Relaxed structures from a DFT study of amorphous W54Si36N10; melt-quenched

They can include metastable forms, forms that only their symmetry keeps from distorting, and reference structures, such as a clean host or a free molecule. Many lattices were held, and may come from another functional. Learned potentials proposed many of the starting structures, and made any amorphous part.

A cell of the glass (14 N, 50 Si and 76 W atoms), relaxed in PBEsol with its volume free:
140
Lattice="12.534 0 0 0 12.534 0 0 0 12.534" pbc="T T T"
W 2.155 6.325 0.001
Si 7.378 11.366 0.047
W 4.535 0.041 0.115
N 5.752 4.047 0.133
W 7.688 4.696 0.114
W 8.966 7.118 0.106
W 5.268 10.005 0.105
W 12.413 12.04 0.198
Si 0.189 9.647 0.296
N 2.132 4.317 0.384
Si 10.286 4.826 0.493
Si 8.844 9.486 0.528
Si 3.502 2.218 0.745
Si 10.569 2.048 0.792
Si 0.392 2.09 0.973
N 3.508 9.41 1.017
W 3.982 4.556 1.197
W 8.545 0.695 1.289
W 6.143 2.331 1.358
Si 6.814 6.552 1.46
Si 10.412 11.034 1.464
W 4.574 7.682 1.58
W 11.135 8.16 1.575
W 1.824 8.513 1.635
W 1.939 0.331 1.699
W 0.019 6.112 1.933
Si 8.748 3.211 1.955
Si 6.647 9.461 2.237
W 3.684 10.869 2.333
W 6.256 12.036 2.382
W 11.398 3.769 2.524
W 9.147 5.955 2.489
Si 2.61 6.275 2.479
Si 11.948 0.313 2.603
Si 4.164 0.812 2.673
W 12.513 10.403 2.859
W 9.031 8.828 3.01
W 6.763 4.375 3.064
N 8.097 12.21 3.087
Si 4.477 3.28 3.189
N 0.674 4.127 3.407
N 11.242 8.907 3.445
W 0.857 2.146 3.551
W 6.591 7.345 3.818
W 9.888 11.805 3.787
W 8.181 1.593 3.865
W 0.434 7.805 3.922
Si 4.924 9.315 4.018
Si 11.075 5.997 4.113
Si 2.13 9.708 4.068
W 2.485 4.526 4.221
Si 5.841 1.586 4.266
Si 4.871 5.566 4.285
W 2.272 12.184 4.318
W 9.452 3.896 4.42
W 3.319 7.534 4.454
W 11.02 1.643 4.583
Si 2.994 2.012 4.706
N 9.034 10.156 4.653
W 5.009 11.738 4.711
Si 12.395 11.726 5.003
W 8.956 6.99 5.186
W 10.971 9.582 5.349
W 12.37 4.105 5.408
Si 7.271 5.053 5.365
N 7.333 8.285 5.525
W 4.906 3.372 5.713
Si 1.48 6.267 5.74
Si 7.724 9.967 5.772
N 6.494 11.204 5.945
Si 9.165 0.557 6.141
W 0.744 1.301 6.144
Si 3.176 10.767 6.181
W 11.649 6.94 6.43
Si 8.284 2.784 6.453
W 6.583 0.782 6.57
Si 2.17 3.413 6.556
Si 9.981 4.947 6.649
N 9.926 8.131 6.584
W 3.72 0.803 6.692
W 3.807 5.688 6.737
Si 3.839 8.327 6.76
W 6.58 7.052 6.953
W 10.776 2.595 7.063
Si 0.297 9.099 7.053
W 11.149 12.033 7.138
N 5.556 8.824 7.434
N 8.277 10.025 7.393
W 6.586 4.209 7.6
W 5.249 10.948 7.65
Si 1.648 12.031 7.576
Si 12.4 4.909 7.766
W 9.065 6.772 8.026
W 1.743 7.145 8.101
Si 5.021 2.362 8.17
W 10.097 9.483 8.174
N 6.668 12.288 8.335
W 2.388 9.737 8.417
W 8.629 11.775 8.381
Si 12.443 1.341 8.582
Si 2.491 4.471 8.595
W 2.561 1.662 8.815
W 8.836 3.932 8.87
W 7.223 9.097 8.87
W 4.719 7.61 9.018
W 7.273 1.597 9.223
W 4.894 5.094 9.183
W 11.65 7.389 9.188
Si 9.783 1.405 9.266
Si 12.394 9.781 9.295
W 11.237 3.504 9.648
W 7.205 6.253 9.926
W 10.933 11.691 9.916
W 3.675 11.912 9.889
W 1.028 11.947 9.992
W 0.637 5.516 10.062
Si 5.08 9.702 10.15
Si 1.013 2.982 10.181
Si 2.956 6.381 10.207
Si 9.075 7.994 10.196
W 6.334 11.763 10.288
N 2.328 10.35 10.382
Si 8.733 10.506 10.542
Si 4.506 1.661 10.624
W 6.215 3.489 10.737
W 10.144 5.631 10.665
W 1.377 8.409 10.89
W 11.762 1.507 11.143
W 3.081 3.916 11.094
W 10.889 9.204 11.327
W 9.077 2.873 11.418
W 2.036 1.137 11.603
Si 3.897 8.116 11.561
Si 7.082 1.172 11.745
W 5.174 5.911 11.765
Si 6.732 8.047 11.831
Si 12.071 6.882 12.01
Si 9.934 12.497 11.996
W 2.401 10.8 12.342
W 0.203 4.24 12.355

A cell of the glass (14 N, 50 Si and 76 W atoms), relaxed in PBEsol with its volume free:
140
Lattice="12.5172 0 0 0 12.5172 0 0 0 12.5172" pbc="T T T"
W 10.217 1.516 0.052
Si 11.994 3.339 0.065
Si 4.452 6.913 0.226
W 6.917 5.783 0.312
Si 3.765 9.803 0.258
Si 1.921 11.908 0.29
W 11.732 5.751 0.357
W 11.533 8.495 0.489
N 9.335 10.921 0.519
Si 6.986 8.206 0.63
N 6.238 11.601 0.686
N 11.392 0.084 0.938
W 9.146 4.382 0.901
W 5.911 1.051 1.142
Si 2.333 3.395 1.057
W 2.254 5.881 1.125
W 0.447 1.396 1.157
W 9.328 7.332 1.458
Si 1.416 8.217 1.52
W 12.451 11.005 1.522
Si 6.625 3.612 1.594
Si 3.599 0.147 1.846
N 6.149 9.162 1.937
W 8.268 1.767 1.981
W 8.152 10.012 2.006
W 9.902 12.075 2.205
W 4.902 5.448 2.316
W 4.255 8.281 2.335
W 2.56 10.338 2.421
W 4.355 2.71 2.464
Si 10.472 2.796 2.524
W 0.344 4.102 2.464
W 5.473 11.054 2.49
Si 7.848 5.786 2.723
Si 11.604 7.449 2.737
Si 10.593 9.694 2.737
Si 10.471 5.315 2.86
N 1.344 5.878 2.947
Si 7.609 12.172 3.238
W 2.04 2.088 3.267
Si 1.078 12.294 3.318
N 5.595 6.953 3.452
Si 0.377 9.831 3.653
W 2.814 4.856 3.836
Si 8.909 8.047 3.791
Si 12.055 1.626 3.864
W 8.316 3.694 4.023
W 6.51 8.671 3.952
W 1.724 7.794 4.129
W 6.121 1.409 4.189
Si 5.657 3.881 4.233
W 3.499 12.497 4.301
W 9.485 1.096 4.402
W 12.515 5.887 4.519
Si 4.006 9.725 4.497
W 11.464 11.672 4.607
W 8.918 10.593 4.723
W 4.136 6.958 4.898
W 10.715 3.887 5.008
W 6.742 6.037 5.049
W 11.124 8.599 4.969
Si 6.346 10.92 5.023
W 1.026 3.339 5.322
W 1.769 10.884 5.446
W 3.794 2.55 5.458
N 4.836 0.669 5.735
Si 1.781 0.947 6.066
Si 7.434 0.707 6.197
Si 2.014 5.791 6.176
Si 10.792 6.467 6.188
W 8.347 7.994 6.249
W 11.736 1.679 6.336
Si 4.622 4.937 6.321
Si 9.017 2.505 6.494
W 6.621 3.389 6.517
Si 0.548 8.541 6.466
W 5.629 8.61 6.476
W 2.955 8.735 6.598
W 4.506 11.203 6.632
W 8.836 5.031 6.661
Si 10.156 9.909 6.807
Si 12.422 11.806 6.942
W 9.812 0.026 7.015
N 2.929 1.75 7.236
W 12.255 4.661 7.185
W 7.64 10.779 7.229
W 4.893 1.498 7.72
N 8.815 6.691 7.845
W 2.631 3.718 7.87
W 3.728 6.663 7.937
W 6.74 6.285 7.96
Si 2.38 10.783 7.971
Si 0.572 2.515 8.405
W 10.582 2.926 8.442
N 6.256 2.809 8.478
Si 1.174 6.131 8.509
Si 11.601 8.359 8.491
Si 6.679 8.812 8.639
N 8.664 12.012 8.639
Si 5.508 11.765 8.782
W 4.98 4.402 8.878
W 10.646 5.927 8.899
W 8.051 3.697 9.018
W 9.024 8.359 8.958
W 1.54 8.549 8.995
W 4.318 9.37 9.007
W 10.173 10.716 9.137
W 11.946 0.477 9.186
Si 1.815 0.118 9.314
Si 6.745 1.309 9.712
Si 0.24 10.63 9.742
W 9.274 1.061 9.921
Si 3.955 0.775 10.007
N 9.052 5.237 9.988
W 7.52 11.036 10.06
W 0.236 4.323 10.221
Si 2.781 3.216 10.366
W 5.117 6.843 10.352
W 2.616 5.711 10.591
Si 7.474 7.191 10.613
Si 2.941 10.86 10.552
W 12.496 7.073 10.655
Si 10.875 8.904 10.714
Si 6.521 4.634 10.755
N 11.032 0.671 10.953
W 10.126 3.852 10.966
Si 3.049 8.193 10.953
Si 5.981 9.174 11.137
Si 0.828 1.866 11.193
W 9.662 6.595 11.402
W 5.201 11.519 11.441
Si 5.4 2.178 11.457
W 7.807 2.577 11.816
W 8.757 9.434 11.782
W 10.902 11.278 11.754
N 1.009 5.698 11.857
W 1.214 9.656 11.955
W 4.324 4.364 12.157
W 3.217 1.485 12.314
W 7.968 12.213 12.34

A cell of the glass (14 N, 50 Si and 76 W atoms), relaxed in PBEsol with its volume free:
140
Lattice="12.5453 0 0 0 12.5453 0 0 0 12.5453" pbc="T T T"
Si 4.521 5.954 0.091
W 1.965 0.153 0.2
W 2.466 4.428 0.166
W 2.257 7.15 0.211
N 1.557 9.086 0.342
W 3.415 10.043 0.343
W 11.299 11.312 0.389
W 8.552 6.169 0.469
Si 11.273 1.527 0.772
N 0.593 1.582 0.848
W 8.788 3.274 0.813
Si 5.905 10.349 0.83
W 12.179 8.873 0.895
Si 6.32 0.484 1.211
W 8.319 11.453 1.269
Si 3.626 2.032 1.473
Si 5.699 7.324 1.722
W 6.263 4.907 1.802
W 0.392 6.132 1.804
N 2.442 3.307 1.919
W 0.335 3.459 1.852
Si 10.506 4.925 1.936
W 3.848 12.178 2.142
W 7.55 8.902 2.204
Si 10.045 9.894 2.247
W 10.095 7.341 2.253
N 2.944 10.387 2.319
W 3.383 6.55 2.636
W 1.823 8.69 2.573
Si 10.522 12.487 2.569
W 0.587 0.554 2.739
W 5.847 2.372 2.765
W 10.493 2.573 2.84
Si 4.072 4.119 2.78
W 4.677 9.358 2.835
W 8.331 1.091 2.979
W 12.291 10.657 3.027
Si 7.99 6.278 3.123
W 6.239 11.49 3.166
Si 8.109 3.686 3.327
Si 12.059 7.986 3.477
W 1.867 4.346 3.737
W 11.729 4.929 4.124
W 5.908 7.073 4.237
Si 9.225 8.692 4.234
W 2.496 10.817 4.236
W 8.799 11.131 4.197
Si 4.955 0.642 4.398
Si 2.431 0.761 4.531
Si 5.884 4.48 4.519
Si 6.63 9.524 4.592
W 1.271 6.728 4.711
W 12.517 2.093 4.823
N 7.984 0.39 4.869
W 3.475 8.267 5.012
W 3.939 2.822 5.051
Si 0.2 11.932 5.103
N 1.765 3.024 5.248
W 7.236 2.249 5.344
W 0.632 9.301 5.303
W 9.874 3.033 5.352
N 10.125 5.098 5.422
W 3.685 5.564 5.459
W 10.59 7.153 5.478
W 8.073 5.217 5.554
W 10.776 10.398 5.803
W 6.548 11.884 6.012
N 10.896 1.519 6.07
Si 4.33 10.546 6.082
W 0.741 4.47 6.265
Si 8.202 7.612 6.393
W 9.216 0.385 6.501
Si 5.736 6.527 6.639
Si 5.055 1.356 6.682
Si 8.397 10.333 6.737
W 2.147 11.643 6.781
W 1.911 1.804 6.935
W 5.821 3.842 7.042
W 6.168 9.035 6.983
Si 2.103 8.589 7.127
W 11.989 0.314 7.252
W 12.453 7.224 7.344
Si 3.298 3.813 7.371
W 10.352 5.052 7.513
Si 8.307 3.48 7.593
W 2.204 6.137 7.618
Si 10.496 8.591 7.756
W 7.061 1.352 8.141
W 0.284 10.149 8.101
Si 4.29 7.852 8.197
W 4.644 11.906 8.236
W 7.578 5.939 8.283
N 2.858 0.521 8.358
W 10.267 10.996 8.377
Si 0.055 4.909 8.641
Si 10.636 2.966 8.743
W 4.563 5.498 8.75
Si 0.314 2.146 8.899
W 7.414 11.268 8.889
Si 9.41 0.74 8.997
W 4.277 2.076 9.026
W 3.137 9.855 9.004
N 9.459 6.098 9.065
Si 1.791 11.961 9.262
Si 0.907 8.009 9.543
Si 6.626 8.683 9.45
W 6.505 3.81 9.632
W 2.082 3.906 9.646
W 11.263 6.599 9.843
Si 8.925 9.506 9.808
W 12.033 12.1 10.107
Si 5.891 0.436 10.22
Si 2.663 6.391 10.223
W 9.106 4.468 10.327
Si 7.936 2.082 10.432
N 12.301 1.486 10.497
Si 6.352 6.256 10.482
W 8.694 7.25 10.636
W 11.302 9.103 10.599
W 5.184 10.599 10.671
Si 4.304 4.077 10.908
N 3.322 9.615 10.941
W 4.548 7.914 10.969
W 9.581 11.683 11.034
W 10.337 1.948 11.089
W 1.19 10.208 11.068
Si 2.882 1.882 11.163
Si 0.605 5.506 11.286
Si 7.437 10.744 11.538
W 0.493 2.89 11.703
W 5.931 2.184 12.036
Si 7.015 4.448 11.997
N 0.391 11.824 11.998
W 11.039 4.491 12.135
Si 6.885 8.204 12.216
Si 4.387 12.433 12.175
Si 10.921 7.035 12.306
N 3.896 2.756 12.398
Si 8.37 1 12.53
W 9.324 9.156 12.505
